Relaxed structures: P-3m1 HfSe2(0001) on Cmcm BaZnOS(010)

10 cells of HfSe2(0001) on 5 of BaZnOS(010), with [14-50] along [201]; the film is strained by +0.2% and −2.1% in the plane and +1.1% along its normal. The learned potential PET-MAD placed the film on the substrate, for up to three pairs of terminations. DFT then relaxed up to 6 Å on each side of the interface, with the rest of the substrate held and the rest of the film rigid, and the same atoms of each slab alone.

The interface (30 Ba, 40 Hf, 30 O, 30 S, 80 Se and 30 Zn atoms), relaxed in r2SCAN+rVV10:
240
Lattice="-7.8639 6.0943 0 -3.932 -12.1887 0 0 0 56" pbc="T T F"
S -9.831 -4.57 6.806
S -5.899 -4.57 6.806
S -1.967 -4.57 6.806
S -5.899 1.525 6.806
S -1.967 1.525 6.806
Zn -3.934 -10.667 7.974
Ba -5.896 -7.621 7.974
Zn -7.866 -4.573 7.974
Zn -3.934 -4.573 7.974
Ba -9.829 -1.527 7.974
Ba -5.896 -1.527 7.974
Ba -1.965 -1.527 7.974
Zn -7.866 1.521 7.974
Zn -3.934 1.521 7.974
Ba -5.896 4.568 7.974
O -7.868 -9.116 9.268
O -3.936 -9.116 9.268
O -7.867 -6.131 9.257
O -3.935 -6.131 9.257
O -7.868 -3.021 9.268
O -3.936 -3.021 9.268
O -7.867 -0.036 9.257
O -3.935 -0.036 9.257
O -7.868 3.073 9.268
O -7.867 6.058 9.257
Ba -5.894 -10.663 10.612
Zn -7.864 -7.619 10.556
Zn -3.932 -7.619 10.556
Ba -9.826 -4.569 10.612
Ba -5.894 -4.569 10.612
Ba -1.962 -4.569 10.612
Zn -7.864 -1.524 10.556
Zn -3.932 -1.524 10.556
Ba -5.894 1.526 10.612
Zn -7.864 4.57 10.556
S -5.898 -7.618 11.751
S -9.83 -1.524 11.751
S -5.898 -1.524 11.751
S -1.966 -1.524 11.751
S -5.898 4.571 11.751
S -3.932 -10.665 13.203
S -7.864 -4.571 13.203
S -3.932 -4.571 13.203
S -7.864 1.524 13.203
S -3.932 1.524 13.203
Ba -7.864 -7.618 14.315
Ba -3.932 -7.618 14.315
Ba -7.864 -1.524 14.315
Ba -3.932 -1.524 14.315
Ba -7.864 4.571 14.315
Zn -9.83 -4.571 14.423
Zn -5.898 -4.571 14.423
Zn -1.966 -4.571 14.423
Zn -5.898 1.524 14.423
Zn -1.966 1.524 14.423
O -5.898 -9.142 15.687
O -9.83 -6.094 15.687
O -5.898 -6.094 15.687
O -1.966 -6.094 15.687
O -9.83 -3.047 15.687
O -5.898 -3.047 15.687
O -1.966 -3.047 15.687
O -5.898 0 15.687
O -1.966 0 15.687
O -5.898 3.047 15.687
Zn -5.898 -7.618 16.95
Zn -9.83 -1.524 16.95
Zn -5.898 -1.524 16.95
Zn -1.966 -1.524 16.95
Zn -5.898 4.571 16.95
Ba -3.932 -10.665 17.058
Ba -7.864 -4.571 17.058
Ba -3.932 -4.571 17.058
Ba -7.864 1.524 17.058
Ba -3.932 1.524 17.058
S -7.864 -7.618 18.17
S -3.932 -7.618 18.17
S -7.864 -1.524 18.17
S -3.932 -1.524 18.17
S -7.864 4.571 18.17
S -9.829 -4.569 19.589
S -5.903 -4.564 19.581
S -1.97 -4.568 19.592
S -5.892 1.519 19.586
S -1.961 1.513 19.584
Ba -9.823 -7.62 20.736
Ba -5.899 -7.62 20.725
Ba -9.835 -1.524 20.743
Ba -5.899 -1.525 20.741
Ba -1.963 -1.526 20.747
Zn -3.93 -10.672 20.791
Zn -7.864 -4.571 20.791
Zn -3.942 -4.57 20.787
Zn -7.861 1.52 20.781
Zn -3.923 1.514 20.787
O -3.921 -12.153 22.09
O -3.943 -9.192 22.088
O -7.853 -6.058 22.079
O -3.955 -6.059 22.071
O -7.866 -3.096 22.099
O -3.945 -3.094 22.094
O -7.867 0.033 22.071
O -3.923 0.034 22.088
O -7.847 3.001 22.078
O -3.918 2.999 22.077
Zn -7.844 -7.625 23.332
Zn -3.96 -7.619 23.333
Zn -7.869 -1.52 23.343
Zn -7.842 4.561 23.342
Ba -5.89 -10.666 23.414
Ba -9.83 -4.575 23.42
Ba -5.904 -4.572 23.412
Ba -1.967 -4.572 23.396
Zn -3.934 -1.527 23.352
Ba -5.894 1.521 23.398
S -9.801 -7.623 24.475
S -5.903 -7.628 24.5
S -1.948 -1.555 24.47
S -9.855 -1.507 24.456
S -5.909 -1.501 24.487
Se -3.839 -10.245 27.359
Se -7.398 -9.044 27.396
Se -4.588 -6.585 27.424
Se -8.153 -5.364 27.369
Se -1.862 -4.163 27.425
Se -6.195 0.718 27.423
Se -5.39 -2.952 27.464
Se -8.911 -1.721 27.475
Se -2.675 -0.508 27.462
Se -7.012 4.358 27.458
Hf -6.713 -6.999 28.948
Hf -3.167 -8.209 28.981
Hf -10.273 -5.782 28.959
Hf -3.97 -4.567 29.03
Hf -7.501 -3.337 29.015
Hf -1.226 -2.109 29.03
Hf -4.753 -0.901 29.027
Hf -8.291 0.31 29.022
Hf -2.03 1.544 28.976
Hf -5.564 2.769 29.01
Se -5.291 -8.608 30.533
Se -8.816 -7.367 30.532
Se -2.532 -6.187 30.584
Se -6.089 -4.987 30.57
Se -9.629 -3.759 30.553
Se -3.322 -2.525 30.598
Se -6.849 -1.299 30.593
Se -0.57 -0.045 30.553
Se -4.117 1.159 30.578
Se -7.656 2.354 30.593
Se -3.864 -10.224 33.653
Se -7.403 -9.005 33.653
Se -4.651 -6.567 33.653
Se -8.19 -5.348 33.653
Se -1.898 -4.13 33.653
Se -5.437 -2.911 33.653
Se -8.976 -1.692 33.653
Se -2.685 -0.473 33.653
Se -6.224 0.746 33.653
Se -7.01 4.402 33.653
Hf -3.212 -8.182 35.225
Hf -6.751 -6.963 35.225
Hf -10.29 -5.744 35.225
Hf -3.999 -4.525 35.225
Hf -7.538 -3.306 35.225
Hf -1.246 -2.087 35.225
Hf -4.785 -0.868 35.225
Hf -8.324 0.35 35.225
Hf -2.033 1.569 35.225
Hf -5.572 2.788 35.225
Se -5.318 -8.581 36.798
Se -8.857 -7.362 36.798
Se -2.566 -6.143 36.798
Se -6.104 -4.924 36.798
Se -9.643 -3.705 36.798
Se -3.352 -2.486 36.798
Se -6.891 -1.267 36.798
Se -0.6 -0.049 36.798
Se -4.138 1.17 36.798
Se -7.677 2.389 36.798
Se -3.864 -10.224 39.911
Se -7.403 -9.005 39.911
Se -4.651 -6.567 39.911
Se -8.19 -5.348 39.911
Se -1.898 -4.13 39.911
Se -5.437 -2.911 39.911
Se -8.976 -1.692 39.911
Se -2.685 -0.473 39.911
Se -6.224 0.746 39.911
Se -7.01 4.402 39.911
Hf -3.212 -8.182 41.484
Hf -6.751 -6.963 41.484
Hf -10.29 -5.744 41.484
Hf -3.999 -4.525 41.484
Hf -7.538 -3.306 41.484
Hf -1.246 -2.087 41.484
Hf -4.785 -0.868 41.484
Hf -8.324 0.35 41.484
Hf -2.033 1.569 41.484
Hf -5.572 2.788 41.484
Se -5.318 -8.581 43.057
Se -8.857 -7.362 43.057
Se -2.566 -6.143 43.057
Se -6.104 -4.924 43.057
Se -9.643 -3.705 43.057
Se -3.352 -2.486 43.057
Se -6.891 -1.267 43.057
Se -0.6 -0.049 43.057
Se -4.138 1.17 43.057
Se -7.677 2.389 43.057
Se -3.884 -10.195 46.134
Se -7.422 -8.976 46.134
Se -4.67 -6.538 46.134
Se -8.209 -5.319 46.134
Se -1.918 -4.1 46.134
Se -5.457 -2.881 46.134
Se -8.995 -1.663 46.134
Se -2.704 -0.444 46.134
Se -6.243 0.775 46.134
Se -7.029 4.432 46.134
Hf -3.235 -8.158 47.702
Hf -6.773 -6.939 47.702
Hf -10.312 -5.72 47.702
Hf -4.021 -4.501 47.702
Hf -7.56 -3.282 47.702
Hf -1.269 -2.063 47.702
Hf -4.807 -0.844 47.702
Hf -8.346 0.374 47.702
Hf -2.055 1.593 47.702
Hf -5.594 2.812 47.702
Se -5.34 -8.546 49.27
Se -8.878 -7.328 49.27
Se -2.587 -6.109 49.27
Se -6.126 -4.89 49.27
Se -9.665 -3.671 49.27
Se -3.373 -2.452 49.27
Se -6.912 -1.233 49.27
Se -0.621 -0.015 49.27
Se -4.16 1.204 49.27
Se -7.699 2.423 49.27

The strained slab of P-3m1 HfSe2(0001) alone (40 Hf and 80 Se atoms), relaxed in r2SCAN+rVV10:
120
Lattice="-7.8639 6.0943 0 -3.932 -12.1887 0 0 0 35.84" pbc="T T F"
Se -3.838 -10.239 6.988
Se -7.377 -9.02 6.988
Se -4.624 -6.582 6.988
Se -8.163 -5.364 6.988
Se -1.872 -4.145 6.989
Se -5.41 -2.926 6.989
Se -8.949 -1.707 6.988
Se -2.658 -0.488 6.988
Se -6.197 0.73 6.989
Se -6.983 4.387 6.988
Hf -3.191 -8.199 8.561
Hf -6.73 -6.981 8.561
Hf -10.269 -5.762 8.561
Hf -3.978 -4.543 8.562
Hf -7.516 -3.325 8.562
Hf -1.225 -2.106 8.561
Hf -4.764 -0.886 8.562
Hf -8.303 0.332 8.562
Hf -2.012 1.551 8.561
Hf -5.55 2.77 8.562
Se -5.295 -8.596 10.133
Se -8.834 -7.377 10.134
Se -2.542 -6.159 10.134
Se -6.081 -4.939 10.134
Se -9.62 -3.72 10.134
Se -3.329 -2.502 10.134
Se -6.868 -1.283 10.134
Se -0.577 -0.063 10.134
Se -4.115 1.155 10.134
Se -7.654 2.374 10.134
Se -3.856 -10.219 13.227
Se -7.395 -9 13.227
Se -4.643 -6.563 13.227
Se -8.181 -5.344 13.227
Se -1.89 -4.125 13.227
Se -5.429 -2.906 13.227
Se -8.968 -1.687 13.227
Se -2.676 -0.468 13.227
Se -6.215 0.751 13.227
Se -7.002 4.407 13.227
Hf -5.957 -10.615 14.801
Hf -3.204 -8.177 14.801
Hf -6.743 -6.958 14.801
Hf -10.282 -5.739 14.801
Hf -3.99 -4.521 14.801
Hf -7.529 -3.302 14.801
Hf -1.238 -2.083 14.801
Hf -4.777 -0.864 14.801
Hf -8.316 0.355 14.801
Hf -5.563 2.793 14.801
Se -5.31 -8.576 16.373
Se -8.848 -7.357 16.373
Se -2.557 -6.138 16.373
Se -6.096 -4.92 16.373
Se -9.635 -3.701 16.373
Se -3.344 -2.482 16.373
Se -6.882 -1.263 16.373
Se -0.591 -0.044 16.373
Se -4.13 1.175 16.373
Se -7.669 2.394 16.373
Se -3.856 -10.219 19.486
Se -7.395 -9 19.486
Se -4.643 -6.563 19.486
Se -8.181 -5.344 19.486
Se -1.89 -4.125 19.486
Se -5.429 -2.906 19.486
Se -8.968 -1.687 19.486
Se -2.676 -0.468 19.486
Se -6.215 0.751 19.486
Se -7.002 4.407 19.486
Hf -5.957 -10.615 21.059
Hf -3.204 -8.177 21.059
Hf -6.743 -6.958 21.059
Hf -10.282 -5.739 21.059
Hf -3.99 -4.521 21.059
Hf -7.529 -3.302 21.059
Hf -1.238 -2.083 21.059
Hf -4.777 -0.864 21.059
Hf -8.316 0.355 21.059
Hf -5.563 2.793 21.059
Se -5.31 -8.576 22.632
Se -8.848 -7.357 22.632
Se -2.557 -6.138 22.632
Se -6.096 -4.92 22.632
Se -9.635 -3.701 22.632
Se -3.344 -2.482 22.632
Se -6.882 -1.263 22.632
Se -0.591 -0.044 22.632
Se -4.13 1.175 22.632
Se -7.669 2.394 22.632
Se -3.875 -10.19 25.709
Se -7.414 -8.971 25.709
Se -4.662 -6.533 25.709
Se -8.2 -5.314 25.709
Se -1.909 -4.096 25.709
Se -5.448 -2.877 25.709
Se -8.987 -1.658 25.709
Se -2.696 -0.439 25.709
Se -6.234 0.78 25.709
Se -7.021 4.436 25.709
Hf -5.979 -10.591 27.277
Hf -3.226 -8.153 27.277
Hf -6.765 -6.934 27.277
Hf -10.304 -5.715 27.277
Hf -4.013 -4.496 27.277
Hf -7.551 -3.278 27.277
Hf -1.26 -2.059 27.277
Hf -4.799 -0.84 27.277
Hf -8.338 0.379 27.277
Hf -5.585 2.817 27.277
Se -5.331 -8.542 28.845
Se -8.87 -7.323 28.845
Se -2.579 -6.104 28.845
Se -6.117 -4.885 28.845
Se -9.656 -3.666 28.845
Se -3.365 -2.448 28.845
Se -6.904 -1.229 28.845
Se -0.613 -0.01 28.845
Se -4.152 1.209 28.845
Se -7.69 2.428 28.845
